Relaxed point defects in NiPtP4 (P21/c)

Each is one defect in a periodic cell, named by the atoms that it adds and removes. Nearby atoms may have rearranged, and its site needn't be the most stable one. Unless it was free, the lattice is the bulk crystal's, which may come from another functional.

One interstitial Ni atom (Ni9P32Pt8, charge +1, atomic moments summing to 0.7 μB), relaxed in r2SCAN:
49
Lattice="-5.5874 5.5985 -5.6065 -5.5874 -5.5985 -5.6065 -5.5982 5.5985 5.5977" pbc="T T T"
Ni -10.084 1.138 -9.919
P -8.899 2.355 -8.838
Ni -11.132 2.835 -8.355
P -13.263 3.382 -7.82
P -11.748 0.641 -7.726
P -9.04 0.59 -6.194
P -10.557 3.456 -6.241
Ni -11.153 -0.019 -5.611
Pt -13.95 2.776 -5.618
Pt -8.356 2.793 -5.576
Ni -11.16 5.591 -5.615
P -6.187 -3.432 -5.069
P -7.681 -0.609 -5.013
P -11.746 2.123 -4.956
P -6.149 2.105 -4.958
P -13.25 4.969 -5.007
P -7.697 4.993 -5.021
P -4.98 -0.671 -3.465
P -10.562 4.933 -3.486
P -9.051 2.181 -3.405
P -3.461 2.183 -3.42
P -4.997 4.863 -3.363
P -9.04 7.781 -3.411
Pt -8.362 -0.02 -2.82
Ni -11.157 2.794 -2.834
Ni -5.575 2.751 -2.802
Pt -13.92 5.58 -2.78
Pt -8.356 5.588 -2.809
Ni -11.132 8.377 -2.811
P -11.752 0.663 -2.22
P -13.282 3.376 -2.221
P -7.689 3.372 -2.202
P -11.728 6.253 -2.16
P -6.161 0.633 -2.149
P -13.147 9.088 -2.103
P -10.574 3.486 -0.725
P -10.564 9.006 -0.687
P -9.025 0.542 -0.617
P -3.478 0.583 -0.609
P -4.998 3.437 -0.646
P -9.05 6.179 -0.613
Pt -8.364 2.793 0
Pt -2.799 2.784 -0.013
Ni -11.164 5.586 -0.021
P -7.689 4.997 0.593
P -6.161 2.115 0.664
P -4.974 4.919 2.111
Pt -8.367 5.615 2.789
Ni -5.672 5.479 5.413

One interstitial Pt atom (Ni8P32Pt9, charge +2), loosely relaxed in r2SCAN:
49
Lattice="-5.5874 5.5985 -5.6065 -5.5874 -5.5985 -5.6065 -5.5982 5.5985 5.5977" pbc="T T T"
P -9.008 2.182 -9.022
Ni -11.236 2.519 -8.388
P -13.282 3.357 -7.838
P -10.512 3.172 -6.39
P -9.035 0.563 -6.244
Pt -13.973 2.799 -5.658
Pt -8.335 2.771 -5.655
Pt -8.365 -2.764 -5.647
Ni -11.164 -0.008 -5.634
P -13.295 4.998 -5.057
P -6.183 -3.461 -5.001
P -7.641 -0.572 -5.044
P -11.805 2.114 -4.97
P -6.141 2.126 -5.039
P -7.673 4.978 -5.038
Pt -4.523 -1.354 -4.173
P -10.585 4.929 -3.557
P -9.054 2.187 -3.464
P -4.984 4.897 -3.505
P -3.45 2.192 -3.44
Ni -11.17 2.797 -2.894
Ni -5.561 2.811 -2.855
Pt -13.959 5.581 -2.864
Pt -8.391 5.571 -2.862
Pt -8.37 0 -2.839
P -13.284 3.395 -2.259
P -7.715 3.405 -2.271
P -11.768 6.304 -2.295
P -11.686 0.678 -2.203
P -13.196 8.973 -2.228
P -4.942 -0.619 -2.136
P -6.199 6.119 -2.146
P -6.362 0.917 -1.986
P -10.671 3.464 -0.769
P -4.977 3.51 -0.711
P -9.079 6.216 -0.687
P -10.567 9.088 -0.714
P -9.075 0.602 -0.643
P -3.419 0.637 -0.565
Ni -11.231 5.698 -0.253
Ni -11.17 0.004 -0.05
Pt -8.347 2.802 -0.086
Ni -5.602 0.083 0.013
P -6.176 2.191 0.569
P -7.721 5.042 0.55
P -4.96 4.919 2.086
P -3.461 2.197 2.159
Ni -5.554 2.81 2.736
Pt -8.269 5.631 2.833

One interstitial Pt atom (Ni8P32Pt9, charge +4), loosely relaxed in r2SCAN:
49
Lattice="-5.5874 5.5985 -5.6065 -5.5874 -5.5985 -5.6065 -5.5982 5.5985 5.5977" pbc="T T T"
P -8.989 2.167 -9.01
Ni -11.237 2.55 -8.364
P -13.287 3.345 -7.829
P -10.512 3.226 -6.324
P -9.032 0.561 -6.243
Pt -8.356 -2.77 -5.651
Pt -13.976 2.813 -5.653
Ni -11.162 -0.009 -5.639
Pt -8.331 2.769 -5.648
P -6.192 -3.47 -4.977
P -7.646 -0.578 -5.042
P -11.807 2.111 -4.958
P -6.144 2.126 -5.033
P -13.286 5.008 -5.035
P -7.664 4.971 -5.033
Pt -4.544 -1.398 -4.181
P -9.054 2.186 -3.464
P -10.575 4.916 -3.545
P -4.977 4.91 -3.504
P -3.464 2.196 -3.44
Ni -11.177 2.783 -2.892
Ni -5.563 2.832 -2.853
Pt -13.957 5.573 -2.857
Pt -8.383 5.572 -2.863
Pt -8.367 -0.004 -2.843
P -13.285 3.387 -2.261
P -7.717 3.405 -2.263
P -11.764 6.3 -2.295
P -4.961 -0.587 -2.157
P -11.708 0.667 -2.218
P -6.201 6.136 -2.159
P -13.19 8.961 -2.227
P -6.364 0.952 -2.004
P -10.657 3.498 -0.804
P -4.964 3.497 -0.72
P -9.09 6.242 -0.7
P -10.57 9.085 -0.713
P -9.05 0.594 -0.65
P -3.412 0.627 -0.567
Ni -11.228 5.7 -0.252
Ni -11.161 0.014 -0.053
Pt -8.351 2.8 -0.073
Ni -5.595 0.038 0.003
P -7.73 5.076 0.548
P -6.171 2.175 0.556
P -4.961 4.907 2.089
P -3.463 2.189 2.153
Ni -5.552 2.798 2.727
Pt -8.298 5.604 2.79

One interstitial Pt atom (Ni8P32Pt9, charge -2), loosely relaxed in r2SCAN:
49
Lattice="-5.5874 5.5985 -5.6065 -5.5874 -5.5985 -5.6065 -5.5982 5.5985 5.5977" pbc="T T T"
P -9.105 2.203 -8.988
Pt -8.381 -0.012 -8.399
Ni -11.294 2.54 -8.192
P -13.3 3.37 -7.772
P -10.62 3.409 -6.288
P -9.057 0.572 -6.195
Ni -5.625 0.251 -5.616
Pt -8.403 2.799 -5.616
Ni -5.583 5.523 -5.577
Ni -11.178 5.573 -5.622
P -7.655 -0.6 -5.002
P -11.777 2.091 -4.963
P -13.291 4.993 -5.006
P -7.722 4.975 -4.992
P -6.185 2.251 -4.93
P -6.419 -3.813 -4.685
Pt -5.129 -2.026 -4.721
P -4.886 -0.208 -3.522
P -10.626 4.909 -3.502
P -9.048 2.175 -3.434
P -3.431 2.266 -3.371
P -4.998 4.893 -3.43
P -9.09 7.788 -3.364
Ni -11.194 2.716 -2.903
Pt -8.363 -0.025 -2.802
Ni -5.574 2.813 -2.777
Pt -8.392 5.558 -2.794
Ni -11.194 8.388 -2.803
P -7.679 3.36 -2.206
P -11.776 6.27 -2.17
P -11.699 0.654 -2.121
P -6.202 0.691 -2.093
P -13.259 3.39 -2.148
P -6.196 6.115 -2.079
P -10.203 3.693 -1.254
P -10.582 9.069 -0.684
P -9.063 0.58 -0.603
P -3.483 0.571 -0.578
P -4.995 3.451 -0.641
P -9.065 6.222 -0.613
Pt -8.259 2.744 0.003
Pt -2.827 2.759 0.032
Ni -5.584 5.555 0.02
Pt -8.383 8.392 0.008
P -7.681 5.014 0.617
P -6.126 2.105 0.683
P -4.986 4.91 2.155
Pt -8.337 5.678 2.838
P -7.734 3.41 3.394

One interstitial Pt atom (Ni8P32Pt9, charge +1, atomic moments summing to 0.8 μB), loosely relaxed in r2SCAN:
49
Lattice="-5.5874 5.5985 -5.6065 -5.5874 -5.5985 -5.6065 -5.5982 5.5985 5.5977" pbc="T T T"
Ni -11.238 2.516 -8.402
P -13.283 3.355 -7.841
P -10.513 3.16 -6.406
P -9.032 0.561 -6.25
Pt -13.968 2.796 -5.659
Pt -8.334 2.771 -5.653
Pt -8.365 -2.768 -5.645
Ni -11.161 -0.007 -5.636
P -13.295 4.998 -5.056
P -6.184 -3.472 -4.999
P -7.64 -0.569 -5.045
P -11.799 2.117 -4.964
P -6.135 2.12 -5.028
P -7.678 4.981 -5.034
Pt -4.52 -1.335 -4.174
P -10.592 4.933 -3.554
P -9.055 2.193 -3.465
P -4.989 4.907 -3.516
P -3.42 -3.41 -3.424
P -3.443 2.197 -3.438
Ni -11.167 2.804 -2.887
Ni -5.558 2.817 -2.859
Pt -13.957 5.589 -2.874
Pt -8.394 5.57 -2.855
Pt -8.372 -0.001 -2.843
P -13.283 3.399 -2.257
P -7.716 3.401 -2.267
P -11.772 6.297 -2.289
P -11.678 0.677 -2.203
P -6.196 6.118 -2.151
P -13.197 8.971 -2.227
P -4.938 -0.621 -2.139
P -6.359 0.922 -1.981
P -10.668 3.462 -0.752
P -4.977 3.509 -0.717
P -9.087 6.212 -0.678
P -10.57 9.071 -0.72
P -9.078 0.595 -0.644
P -3.419 0.636 -0.564
Ni -11.243 5.703 -0.255
Ni -11.174 -0.001 -0.053
Pt -8.348 2.796 -0.084
Ni -5.604 0.084 0.019
P -6.172 2.198 0.573
P -7.717 5.043 0.555
P -4.965 4.921 2.084
P -3.463 2.196 2.161
Ni -5.557 2.806 2.73
Pt -8.261 5.634 2.839

One interstitial Pt atom (Ni8P32Pt9, charge +3, atomic moments summing to 0.8 μB), loosely relaxed in r2SCAN:
49
Lattice="-5.5874 5.5985 -5.6065 -5.5874 -5.5985 -5.6065 -5.5982 5.5985 5.5977" pbc="T T T"
P -8.997 2.175 -9.016
Ni -11.238 2.541 -8.368
P -13.287 3.353 -7.833
P -10.515 3.217 -6.343
P -9.035 0.564 -6.244
Pt -8.362 -2.766 -5.65
Pt -13.974 2.802 -5.656
Pt -8.333 2.771 -5.651
Ni -11.164 -0.009 -5.635
P -6.186 -3.459 -4.991
P -7.645 -0.575 -5.045
P -11.806 2.111 -4.963
P -6.143 2.125 -5.034
P -13.292 4.998 -5.047
P -7.666 4.975 -5.035
Pt -4.535 -1.381 -4.18
P -10.578 4.921 -3.55
P -9.054 2.187 -3.464
P -4.981 4.905 -3.502
P -3.457 2.194 -3.441
Ni -11.175 2.789 -2.894
Ni -5.563 2.822 -2.854
Pt -13.957 5.578 -2.862
Pt -8.386 5.574 -2.863
Pt -8.368 -0.001 -2.843
P -13.285 3.391 -2.261
P -7.717 3.406 -2.267
P -11.766 6.3 -2.295
P -4.952 -0.598 -2.157
P -11.696 0.672 -2.211
P -13.193 8.968 -2.227
P -6.2 6.131 -2.149
P -6.363 0.936 -1.996
P -10.666 3.478 -0.79
P -4.971 3.504 -0.715
P -9.085 6.226 -0.693
P -10.568 9.084 -0.712
P -9.062 0.597 -0.647
P -3.412 0.632 -0.566
Ni -11.23 5.695 -0.253
Ni -11.164 0.009 -0.051
Pt -8.348 2.799 -0.081
Ni -5.596 0.049 0.005
P -7.723 5.055 0.549
P -6.173 2.178 0.56
P -4.96 4.913 2.088
P -3.462 2.194 2.156
Ni -5.553 2.803 2.733
Pt -8.284 5.618 2.811

One interstitial Pt atom (Ni8P32Pt9, charge -1, atomic moments summing to 0.8 μB), loosely relaxed in r2SCAN:
49
Lattice="-5.5874 5.5985 -5.6065 -5.5874 -5.5985 -5.6065 -5.5982 5.5985 5.5977" pbc="T T T"
P -9.094 2.183 -8.97
Pt -8.367 -0.018 -8.388
Ni -11.25 2.58 -8.226
P -13.29 3.371 -7.769
P -10.606 3.438 -6.291
P -9.045 0.576 -6.189
Ni -5.61 0.305 -5.619
Pt -13.963 2.794 -5.599
Pt -8.402 2.803 -5.607
Ni -11.176 5.585 -5.613
P -7.637 -0.594 -4.988
P -11.771 2.101 -4.987
P -13.284 4.991 -4.995
P -7.721 4.974 -4.986
P -6.19 2.265 -4.912
Pt -5.298 -1.987 -4.834
P -6.415 -3.869 -4.658
P -4.906 -0.267 -3.492
P -10.623 4.927 -3.489
P -9.045 2.167 -3.437
P -3.438 2.245 -3.376
P -4.986 4.893 -3.423
P -9.083 7.791 -3.364
Ni -11.2 2.707 -2.93
Pt -8.361 -0.021 -2.793
Ni -5.571 2.816 -2.771
Pt -8.389 5.559 -2.775
Ni -11.187 8.396 -2.802
P -13.261 3.371 -2.165
P -7.684 3.36 -2.199
P -11.768 6.285 -2.162
P -13.317 8.996 -2.206
P -11.714 0.645 -2.126
P -6.203 0.699 -2.089
P -6.188 6.143 -2.087
P -10.204 3.628 -1.3
P -10.587 9.061 -0.677
P -9.061 0.568 -0.589
P -3.479 0.575 -0.578
P -4.999 3.458 -0.638
P -9.051 6.225 -0.599
Pt -8.294 2.744 0.018
Pt -2.82 2.769 0.03
Ni -5.576 5.559 0.015
Ni -11.165 11.119 0.011
P -7.678 5.004 0.623
P -6.134 2.123 0.689
P -4.98 4.915 2.156
Pt -8.344 5.642 2.835

One interstitial P atom (Ni8P33Pt8, charge +1), loosely relaxed in r2SCAN:
49
Lattice="-5.5874 5.5985 -5.6065 -5.5874 -5.5985 -5.6065 -5.5982 5.5985 5.5977" pbc="T T T"
P -9.083 2.175 -9.017
P -11.767 0.693 -7.802
P -9.026 0.587 -6.258
P -10.605 3.421 -6.293
Ni -11.171 0.354 -5.708
Pt -8.38 2.785 -5.615
Ni -11.16 5.489 -5.629
P -6.174 -3.458 -4.951
P -7.681 -0.607 -5.014
P -6.173 2.134 -4.977
P -13.317 4.972 -5.023
P -7.684 4.984 -4.995
P -11.867 2.272 -4.915
P -10.441 0.131 -3.6
P -4.975 -0.706 -3.484
P -10.582 4.91 -3.477
P -5.012 4.938 -3.478
P -3.488 2.184 -3.413
P -9.03 2.278 -3.422
P -9.09 7.782 -3.405
Ni -5.61 -2.813 -2.822
Pt -8.313 0.043 -2.807
Pt -2.799 -0.014 -2.778
Ni -5.597 2.794 -2.801
Ni -11.197 2.865 -2.783
Pt -13.98 5.557 -2.823
Pt -8.38 5.587 -2.81
Ni -11.272 8.214 -2.814
P -7.743 -2.201 -2.22
P -6.126 0.607 -2.169
P -13.324 3.38 -2.203
P -7.686 3.412 -2.176
P -13.334 8.951 -2.186
P -11.827 0.757 -2.076
P -11.786 6.152 -2.124
P -10.608 3.478 -0.66
P -10.634 9.05 -0.741
P -3.468 0.533 -0.593
P -9.07 0.567 -0.624
P -4.993 3.149 -0.623
P -9.064 6.198 -0.631
Pt -8.446 2.763 -0.021
Pt -2.79 2.753 0.01
Ni -11.164 5.569 -0.012
Pt -8.447 8.406 -0.031
P -6.293 1.836 0.65
P -7.737 4.952 0.675
P -5.777 4.079 1.182
Ni -5.594 5.581 5.579

One interstitial P atom (Ni8P33Pt8, charge +3), loosely relaxed in r2SCAN:
49
Lattice="-5.5874 5.5985 -5.6065 -5.5874 -5.5985 -5.6065 -5.5982 5.5985 5.5977" pbc="T T T"
P -11.752 0.713 -7.791
P -10.582 3.422 -6.304
P -8.995 0.615 -6.232
Ni -11.118 0.091 -5.669
Ni -11.139 5.518 -5.652
Pt -8.367 -2.77 -5.628
Pt -8.373 2.802 -5.598
P -13.326 4.946 -5.063
P -6.182 -3.452 -4.951
P -7.657 -0.581 -5.001
P -11.774 2.158 -4.956
P -7.701 5.021 -5.007
P -6.169 2.162 -4.921
P -5.002 -0.64 -3.453
P -10.558 4.909 -3.482
P -4.994 4.99 -3.498
P -3.506 -3.348 -3.401
P -10.505 -0.482 -3.427
P -9.047 2.229 -3.413
P -3.471 2.215 -3.418
Ni -5.599 -2.785 -2.822
Pt -8.334 0.033 -2.8
Pt -2.796 0.028 -2.772
Ni -11.169 2.814 -2.813
Ni -5.582 2.831 -2.82
Pt -13.961 5.63 -2.823
Pt -8.362 5.618 -2.823
P -7.697 -2.194 -2.219
P -13.278 3.417 -2.239
P -7.705 3.422 -2.21
P -13.326 9.024 -2.158
P -11.784 0.701 -2.118
P -6.139 0.69 -2.129
P -11.703 6.247 -2.129
P -4.841 3.602 -0.874
P -10.623 3.468 -0.678
P -9.085 6.227 -0.672
P -10.605 9.085 -0.652
P -9.082 0.59 -0.63
P -3.482 0.614 -0.594
Ni -11.183 0.019 -0.021
Pt -8.457 2.823 -0.027
Ni -11.155 5.622 0
Pt -8.401 8.377 -0.027
P -7.797 5.05 0.652
P -6.133 3.599 0.803
P -6.636 1.372 1.136
P -3.466 2.223 2.171
Ni -5.581 2.865 2.852

One interstitial P atom (Ni8P33Pt8, charge -1), loosely relaxed in r2SCAN:
49
Lattice="-5.5874 5.5985 -5.6065 -5.5874 -5.5985 -5.6065 -5.5982 5.5985 5.5977" pbc="T T T"
P -9.066 2.18 -9.026
P -11.764 0.695 -7.826
P -9.035 0.588 -6.27
P -10.605 3.424 -6.333
Ni -11.18 0.278 -5.745
Ni -11.171 5.498 -5.66
Pt -8.385 2.776 -5.623
P -6.179 -3.476 -4.973
P -7.684 -0.602 -5.018
P -6.179 2.111 -4.966
P -11.839 2.243 -4.969
P -13.304 4.97 -5.026
P -7.711 4.988 -5.001
P -10.454 0.139 -3.592
P -4.977 -0.696 -3.481
P -10.59 4.907 -3.471
P -5.015 4.924 -3.492
P -3.494 2.188 -3.411
P -9.029 2.284 -3.422
P -9.108 7.779 -3.397
Ni -5.607 -2.823 -2.847
Pt -2.799 -0.011 -2.778
Pt -8.313 0.053 -2.811
Ni -5.601 2.785 -2.827
Ni -11.204 2.855 -2.792
Pt -13.985 5.557 -2.834
Pt -8.382 5.592 -2.799
Ni -11.268 8.191 -2.72
P -7.746 -2.204 -2.23
P -6.124 0.642 -2.169
P -13.323 3.383 -2.207
P -7.678 3.413 -2.182
P -13.32 8.951 -2.177
P -11.832 0.765 -2.067
P -11.782 6.131 -2.113
P -10.615 3.459 -0.665
P -10.644 9.036 -0.712
P -9.066 0.56 -0.619
P -3.496 0.555 -0.598
P -4.994 3.376 -0.582
P -9.067 6.177 -0.609
Pt -8.432 2.763 -0.041
Pt -2.805 2.766 0.011
Ni -11.175 5.564 -0.007
Pt -8.439 8.391 -0.034
Ni -11.186 11.169 -0.028
P -6.289 1.864 0.598
P -7.675 4.946 0.671
P -5.737 4.02 1.354

One interstitial P atom (Ni8P33Pt8, charge +2, atomic moments summing to 0.7 μB), loosely relaxed in r2SCAN:
49
Lattice="-5.5874 5.5985 -5.6065 -5.5874 -5.5985 -5.6065 -5.5982 5.5985 5.5977" pbc="T T T"
P -9.092 2.165 -9.019
Pt -8.393 -0.041 -8.419
P -11.776 0.698 -7.811
P -10.584 3.44 -6.31
P -9.013 0.603 -6.245
Ni -11.169 0.309 -5.707
Pt -8.372 2.787 -5.612
Ni -11.158 5.5 -5.624
P -6.178 -3.463 -4.952
P -7.683 -0.609 -5.007
P -6.165 2.132 -4.972
P -13.312 4.968 -5.018
P -7.685 4.985 -4.994
P -11.834 2.282 -4.942
P -10.433 0.124 -3.583
P -4.986 -0.703 -3.478
P -10.581 4.908 -3.475
P -5.015 4.936 -3.481
P -3.486 2.182 -3.413
P -9.03 2.281 -3.422
P -9.095 7.792 -3.402
Ni -5.611 -2.81 -2.825
Pt -8.307 0.046 -2.802
Pt -2.806 -0.016 -2.773
Ni -5.596 2.794 -2.807
Ni -11.197 2.855 -2.789
Pt -8.38 5.594 -2.813
Ni -11.287 8.221 -2.81
P -7.739 -2.198 -2.218
P -6.128 0.615 -2.162
P -13.325 3.38 -2.203
P -7.688 3.416 -2.181
P -13.343 8.946 -2.187
P -11.832 0.752 -2.07
P -11.792 6.151 -2.13
P -4.984 3.176 -0.652
P -10.613 3.467 -0.664
P -10.623 9.047 -0.732
P -3.467 0.54 -0.589
P -9.072 0.565 -0.619
P -9.062 6.197 -0.64
Pt -8.446 2.749 -0.021
Pt -2.792 2.761 0.013
Ni -11.163 5.571 -0.007
Pt -8.424 8.394 -0.027
P -6.291 1.852 0.634
P -7.786 4.925 0.688
P -5.781 4.078 1.185
Ni -5.594 5.584 5.581

Ni in place of one P atom (Ni9P31Pt8, charge +3), relaxed in r2SCAN:
48
Lattice="-5.5874 5.5985 -5.6065 -5.5874 -5.5985 -5.6065 -5.5982 5.5985 5.5977" pbc="T T T"
P -9.086 2.185 -9.018
Pt -8.38 -0.002 -8.396
Ni -10.171 4.065 -6.811
P -9.043 0.587 -6.21
P -11.496 2.423 -6.118
Ni -11.138 0.009 -5.657
Pt -13.929 2.84 -5.658
Ni -5.594 0.012 -5.578
Pt -8.315 2.745 -5.553
Ni -5.581 5.576 -5.594
P -6.205 -3.521 -4.997
P -7.709 -0.608 -5
P -13.298 5.041 -4.984
P -7.675 4.96 -4.958
P -6.127 2.114 -4.935
P -4.967 4.895 -3.461
P -5.043 -0.713 -3.388
P -9.101 2.199 -3.381
P -10.598 4.916 -3.376
P -9.09 7.771 -3.398
Ni -5.659 -2.884 -2.892
Pt -8.392 0.007 -2.795
Pt -2.8 -0.035 -2.773
Ni -5.562 2.787 -2.799
Pt -8.405 5.588 -2.777
Ni -11.157 2.847 -2.665
P -7.734 -2.18 -2.263
P -11.779 0.692 -2.169
P -13.28 3.396 -2.177
P -7.713 3.387 -2.193
P -6.217 6.204 -2.192
P -13.337 8.958 -2.183
P -6.205 0.668 -2.114
P -11.787 6.294 -2.134
P -9.076 0.614 -0.594
P -10.596 3.518 -0.578
P -4.986 3.469 -0.636
P -9.075 6.217 -0.572
P -10.585 9.067 -0.636
P -3.504 0.489 -0.533
Pt -8.402 2.829 0.006
Pt -2.808 2.777 0.013
Ni -5.661 0.123 0.106
P -7.688 5.04 0.615
P -6.213 2.229 0.685
P -5.013 4.972 2.138
P -8.988 7.781 2.173
Ni -5.605 2.819 2.809

Ni in place of one P atom (Ni9P31Pt8, charge -1), loosely relaxed in r2SCAN:
48
Lattice="-5.5874 5.5985 -5.6065 -5.5874 -5.5985 -5.6065 -5.5982 5.5985 5.5977" pbc="T T T"
P -11.753 0.661 -7.795
Ni -10.685 3.647 -6.353
P -9.049 0.611 -6.231
Pt -8.37 -2.796 -5.629
Ni -11.152 0.024 -5.635
Pt -13.938 2.827 -5.644
Pt -8.358 2.779 -5.605
P -6.175 -3.485 -5.024
P -7.686 -0.584 -5.032
P -6.131 2.13 -4.968
P -11.625 2.221 -5.04
P -13.263 5.047 -5.029
P -7.697 5.003 -5.024
P -4.989 4.916 -3.477
P -10.584 4.959 -3.539
P -3.471 -3.383 -3.425
P -9.051 2.205 -3.422
P -3.453 2.201 -3.43
P -5 -0.738 -3.345
Ni -5.607 -2.885 -2.91
Pt -8.365 0.006 -2.821
Ni -11.161 2.813 -2.836
Ni -5.57 2.796 -2.808
Pt -13.967 5.604 -2.835
Pt -8.371 5.605 -2.829
P -7.653 -2.204 -2.234
P -11.758 0.703 -2.188
P -13.281 3.399 -2.242
P -7.7 3.401 -2.22
P -11.753 6.28 -2.204
P -13.302 8.994 -2.208
P -6.171 0.641 -2.094
P -10.603 3.479 -0.713
P -10.585 9.076 -0.671
P -9.055 0.616 -0.618
P -3.494 0.576 -0.603
P -4.995 3.492 -0.646
P -9.051 6.212 -0.623
Ni -11.178 -0.006 -0.039
Pt -8.399 2.845 -0.023
Ni -11.174 5.602 -0.036
Ni -5.629 0.187 0.059
P -7.701 5.04 0.587
P -6.198 2.231 0.688
P -4.992 4.96 2.125
P -3.462 2.215 2.188
Ni -5.581 2.848 2.797
Pt -8.378 5.601 2.798

Ni in place of one P atom (Ni9P31Pt8, charge +2, atomic moments summing to 0.8 μB), relaxed in r2SCAN:
48
Lattice="-5.5874 5.5985 -5.6065 -5.5874 -5.5985 -5.6065 -5.5982 5.5985 5.5977" pbc="T T T"
P -9.092 2.186 -9.01
Ni -11.261 2.698 -8.491
Pt -8.373 -0.002 -8.395
Ni -10.167 4.064 -6.807
P -9.038 0.583 -6.206
P -11.478 2.428 -6.127
Ni -11.135 -0.004 -5.657
Pt -13.94 2.839 -5.667
Ni -5.593 0.009 -5.573
Pt -8.325 2.747 -5.554
Ni -5.583 5.584 -5.6
P -6.206 -3.511 -4.983
P -7.707 -0.614 -4.996
P -13.299 5.034 -4.99
P -7.681 4.965 -4.966
P -6.131 2.118 -4.931
P -4.967 4.906 -3.463
P -5.037 -0.725 -3.375
P -9.099 2.2 -3.381
P -10.597 4.921 -3.385
P -9.095 7.777 -3.405
Pt -8.392 0.012 -2.797
Pt -2.8 -0.026 -2.769
Ni -5.563 2.786 -2.8
Pt -8.402 5.589 -2.779
Ni -11.154 2.85 -2.664
P -7.741 -2.183 -2.269
P -11.775 0.701 -2.171
P -13.277 3.394 -2.18
P -7.712 3.388 -2.194
P -6.211 6.196 -2.175
P -13.336 8.964 -2.18
P -6.204 0.659 -2.105
P -11.781 6.289 -2.128
P -9.077 0.61 -0.594
P -10.601 3.513 -0.579
P -4.986 3.453 -0.641
P -9.075 6.21 -0.575
P -10.599 9.067 -0.639
P -3.5 0.515 -0.534
Pt -8.403 2.827 0.009
Pt -2.803 2.774 0.005
Ni -5.655 0.121 0.102
P -7.688 5.043 0.619
P -6.207 2.217 0.684
P -5.015 4.981 2.131
P -8.99 7.787 2.169
Ni -5.608 2.822 2.809

Ni in place of one P atom (Ni9P31Pt8, charge -2, atomic moments summing to 0.9 μB), loosely relaxed in r2SCAN:
48
Lattice="-5.5874 5.5985 -5.6065 -5.5874 -5.5985 -5.6065 -5.5982 5.5985 5.5977" pbc="T T T"
P -11.746 0.679 -7.784
Ni -10.658 3.653 -6.351
P -9.05 0.605 -6.228
Pt -8.374 -2.801 -5.644
Ni -11.155 0.013 -5.641
Pt -13.932 2.828 -5.644
Pt -8.355 2.771 -5.599
P -6.178 -3.476 -5.019
P -7.689 -0.589 -5.03
P -6.121 2.134 -4.956
P -11.602 2.22 -5.044
P -13.261 5.045 -5.029
P -7.7 5.003 -5.019
P -4.994 4.94 -3.477
P -10.589 4.96 -3.544
P -3.484 -3.382 -3.414
P -5.004 -0.721 -3.38
P -9.053 2.206 -3.416
P -3.45 2.203 -3.432
Ni -5.615 -2.867 -2.925
Pt -8.366 0.006 -2.817
Ni -11.161 2.809 -2.832
Ni -5.572 2.8 -2.812
Pt -13.964 5.604 -2.835
Pt -8.374 5.606 -2.825
P -7.649 -2.206 -2.235
P -11.758 0.689 -2.185
P -13.28 3.397 -2.241
P -7.701 3.399 -2.216
P -11.75 6.27 -2.194
P -13.308 8.988 -2.202
P -6.164 0.641 -2.101
P -10.607 3.469 -0.709
P -5.003 3.485 -0.671
P -10.592 9.067 -0.666
P -9.058 0.612 -0.613
P -3.5 0.567 -0.605
P -9.05 6.21 -0.622
Ni -11.184 0 -0.041
Pt -8.4 2.839 -0.016
Ni -11.17 5.597 -0.026
Ni -5.633 0.194 0.054
P -7.701 5.036 0.587
P -6.192 2.238 0.693
P -4.997 4.959 2.121
P -3.461 2.222 2.183
Ni -5.582 2.849 2.802
Pt -8.382 5.598 2.795

Pt in place of one P atom (Ni8P31Pt9, charge -1), loosely relaxed in r2SCAN:
48
Lattice="-5.5874 5.5985 -5.6065 -5.5874 -5.5985 -5.6065 -5.5982 5.5985 5.5977" pbc="T T T"
P -11.755 0.654 -7.803
Pt -10.676 3.637 -6.302
P -9.035 0.603 -6.227
Pt -8.362 -2.797 -5.631
Ni -11.153 0.02 -5.63
Pt -13.945 2.824 -5.636
Pt -8.299 2.762 -5.59
P -6.171 -3.485 -5.029
P -7.68 -0.59 -5.031
P -6.112 2.126 -4.969
P -11.691 2.159 -4.978
P -7.684 5.006 -5.022
P -13.283 5.064 -5.026
P -4.989 4.914 -3.48
P -10.585 4.96 -3.546
P -3.467 -3.383 -3.429
P -5.008 -0.721 -3.392
P -9.041 2.201 -3.418
P -3.457 2.203 -3.423
Ni -5.611 -2.896 -2.939
Pt -8.366 0.004 -2.825
Ni -11.167 2.801 -2.83
Ni -5.57 2.799 -2.812
Pt -13.97 5.61 -2.836
Pt -8.372 5.605 -2.833
P -7.666 -2.212 -2.246
P -11.762 0.693 -2.176
P -13.282 3.404 -2.24
P -7.698 3.402 -2.22
P -11.752 6.278 -2.204
P -13.287 8.99 -2.21
P -6.179 0.658 -2.118
P -10.601 3.478 -0.72
P -10.58 9.079 -0.681
P -9.061 0.622 -0.625
P -3.49 0.586 -0.603
P -4.99 3.497 -0.649
P -9.052 6.208 -0.628
Ni -11.175 -0.005 -0.036
Pt -8.398 2.848 -0.022
Ni -11.167 5.6 -0.037
Ni -5.654 0.25 0.07
P -7.703 5.036 0.586
P -6.198 2.259 0.694
P -4.994 4.957 2.131
P -3.47 2.212 2.178
Ni -5.58 2.849 2.792
Pt -8.38 5.6 2.795
